Relaxed structures: Zn0.1875Cd0.8125Se/Cd0.1875Mg0.8125Se on Zn0.375Cd0.625Se(001)

Each layer is strained to the substrate's lattice, and an alloy is one quasirandom cell.

Bulk Cd0.1875Mg0.8125Se, strained in its (001) plane (3 Cd, 13 Mg and 16 Se atoms), relaxed in r2SCAN+rVV10:
32
Lattice="8.4004 0 0 0 8.4004 0 0 0 12.0102" pbc="T T T"
Mg 4.214 0.008 0.723
Mg 4.176 4.203 0.739
Mg 8.38 4.183 0.781
Cd 0.011 8.386 0.755
Se 2.096 4.199 2.244
Se 6.268 4.198 2.242
Se 2.176 -0.001 2.274
Se 6.246 8.399 2.275
Mg 2.13 2.103 3.731
Mg 6.27 2.102 3.731
Mg 2.13 6.297 3.731
Mg 6.27 6.296 3.731
Se 0.001 2.09 5.157
Se 0.001 6.294 5.156
Se 4.201 2.121 5.265
Se 4.201 6.319 5.265
Mg 4.201 0.026 6.757
Cd 0.008 4.191 6.762
Mg 4.208 4.225 6.753
Cd 0 8.391 6.766
Se 2.152 -0.001 8.308
Se 6.25 -0.001 8.309
Se 2.161 4.2 8.299
Se 6.253 4.2 8.297
Mg 2.107 2.103 9.777
Mg 6.293 2.103 9.776
Mg 2.108 6.296 9.778
Mg 6.293 6.296 9.778
Se 0 2.146 11.232
Se 0 6.228 11.233
Se 4.2 2.107 11.268
Se 4.2 6.301 11.272

A superlattice of the two layers (24 Cd, 20 Mg, 48 Se and 4 Zn atoms), relaxed in r2SCAN:
96
Lattice="8.4004 0 0 0 8.4004 0 0 0 36.4659" pbc="T T T"
Zn 0 0.001 0.71
Cd 0 4.201 0.673
Cd 4.2 4.199 0.762
Cd 4.2 8.399 0.751
Se 1.964 0 2.187
Se 6.436 0 2.187
Se 2.065 4.201 2.3
Se 6.335 4.201 2.3
Cd 2.01 2.069 3.841
Cd 6.39 2.069 3.841
Cd 2.01 6.332 3.841
Cd 6.39 6.332 3.841
Se 4.2 2.091 5.305
Se 4.2 6.309 5.305
Se 0 2.097 5.566
Se 0 6.303 5.566
Zn 0 0 6.899
Cd 4.2 0 6.89
Zn 0 4.2 6.906
Cd 4.2 4.2 6.888
Se 1.988 0 8.327
Se 6.412 0 8.327
Se 1.984 4.2 8.354
Se 6.417 4.2 8.354
Cd 2.027 2.084 9.937
Cd 6.373 2.084 9.937
Cd 2.027 6.316 9.937
Cd 6.373 6.316 9.937
Se 4.2 2.095 11.427
Se 4.2 6.305 11.428
Se 0 1.987 11.631
Se 0 6.413 11.631
Cd 4.2 0 13.036
Cd 4.2 4.2 13.009
Zn 0 0 13.083
Cd 0 4.2 13.072
Se 2.001 0 14.522
Se 6.398 0 14.522
Se 2.124 4.2 14.621
Se 6.277 4.2 14.621
Cd 2.093 2.07 16.166
Cd 6.307 2.07 16.166
Cd 2.094 6.329 16.166
Cd 6.306 6.329 16.166
Se 0 2.149 17.769
Se 4.2 2.082 17.766
Se 0 6.246 17.768
Se 4.2 6.321 17.766
Mg 4.203 0.002 19.242
Mg 4.196 4.202 19.216
Mg 8.397 4.197 19.297
Cd 0.003 8.397 19.303
Se 2.124 4.201 20.734
Se 6.27 4.201 20.734
Se 2.18 0.001 20.803
Se 6.224 0.001 20.802
Mg 2.136 2.117 22.237
Mg 6.263 2.117 22.237
Mg 2.137 6.285 22.237
Mg 6.263 6.284 22.237
Se -0.001 2.101 23.64
Se -0.001 6.297 23.64
Se 4.199 2.108 23.761
Se 4.2 6.298 23.761
Mg 4.199 0.004 25.232
Cd 0.001 4.199 25.248
Mg 4.201 4.204 25.233
Cd 8.399 8.399 25.248
Se 2.158 0 26.784
Se 6.239 0 26.784
Se 2.163 4.2 26.771
Se 6.239 4.2 26.771
Mg 2.123 2.107 28.243
Mg 6.276 2.108 28.243
Mg 2.124 6.293 28.243
Mg 6.276 6.293 28.243
Se 0 2.162 29.669
Se 0 6.235 29.669
Se 4.2 2.115 29.754
Se 4.2 6.286 29.754
Mg 4.202 0.001 31.199
Mg 8.397 4.198 31.224
Cd 0.003 8.398 31.194
Mg 4.197 4.201 31.258
Se 2.156 0 32.727
Se 6.248 0 32.726
Se 2.077 4.2 32.726
Se 6.317 4.2 32.726
Mg 2.082 2.09 34.197
Mg 6.318 2.09 34.197
Mg 2.082 6.309 34.197
Mg 6.318 6.309 34.197
Se 4.2 2.107 35.624
Se 4.2 6.292 35.625
Se 0 1.98 35.691
Se 0 6.421 35.69
